Relaxed crystal structures

LaNi4Bi12 (Im-3), relaxed in r2SCAN+rVV10:
{"group": "Im-3", "cell": {"a": 9.62}, "sites": [["La", "2a", 0, 0, 0], ["Ni", "8c", 0.25, 0.25, 0.25], ["Bi", "24g", 0, 0.1638, 0.3307]]}

MgNi2Bi4 (Cmcm), relaxed in r2SCAN+rVV10:
{"group": "Cmcm", "cell": {"a": 3.997, "b": 13.25, "c": 12.659}, "sites": [["Mg", "4c", 0, 0.2032, 0.25], ["Ni", "4c", 0, 0.0106, 0.25], ["Ni", "4c", 0, 0.3957, 0.25], ["Bi", "8f", 0, 0.1581, 0.6191], ["Bi", "8f", 0, 0.4358, 0.6173]]}

NiBi3 (Im-3), relaxed in r2SCAN+rVV10:
{"group": "Im-3", "cell": {"a": 9.532}, "sites": [["Ni", "8c", 0.25, 0.25, 0.25], ["Bi", "24g", 0, 0.1617, 0.33]]}

Y4Ni3Bi8 (P-4m2), relaxed in r2SCAN+rVV10:
{"group": "P-4m2", "cell": {"a": 4.475, "c": 18.778}, "sites": [["Y", "2g", 0, 0.5, 0.1143], ["Y", "2g", 0, 0.5, 0.6128], ["Ni", "1a", 0, 0, 0], ["Ni", "1b", 0.5, 0.5, 0], ["Ni", "1c", 0.5, 0.5, 0.5], ["Bi", "2e", 0, 0, 0.2502], ["Bi", "2f", 0.5, 0.5, 0.2513], ["Bi", "2g", 0, 0.5, 0.432], ["Bi", "2g", 0, 0.5, 0.9271]]}

Y4Ni3Bi8 (P-42m), relaxed in r2SCAN+rVV10:
{"group": "P-42m", "cell": {"a": 6.333, "c": 9.369}, "sites": [["Y", "4n", 0.255, 0.255, 0.2288], ["Ni", "1d", 0.5, 0.5, 0], ["Ni", "2e", 0.5, 0, 0], ["Bi", "4n", 0.2423, 0.2423, 0.861], ["Bi", "1b", 0.5, 0.5, 0.5], ["Bi", "1c", 0, 0, 0.5], ["Bi", "2f", 0.5, 0, 0.5]]}

Tb2NiBi4 (P-4m2), relaxed in r2SCAN+rVV10:
{"group": "P-4m2", "cell": {"a": 4.455, "c": 9.378}, "sites": [["Tb", "2g", 0, 0.5, 0.2262], ["Ni", "1a", 0, 0, 0], ["Bi", "1c", 0.5, 0.5, 0.5], ["Bi", "1d", 0, 0, 0.5], ["Bi", "2g", 0, 0.5, 0.864]]}

Y2NiBi4 (P-4m2), relaxed in r2SCAN+rVV10:
{"group": "P-4m2", "cell": {"a": 4.459, "c": 9.39}, "sites": [["Y", "2g", 0, 0.5, 0.2268], ["Ni", "1a", 0, 0, 0], ["Bi", "1c", 0.5, 0.5, 0.5], ["Bi", "1d", 0, 0, 0.5], ["Bi", "2g", 0, 0.5, 0.8644]]}
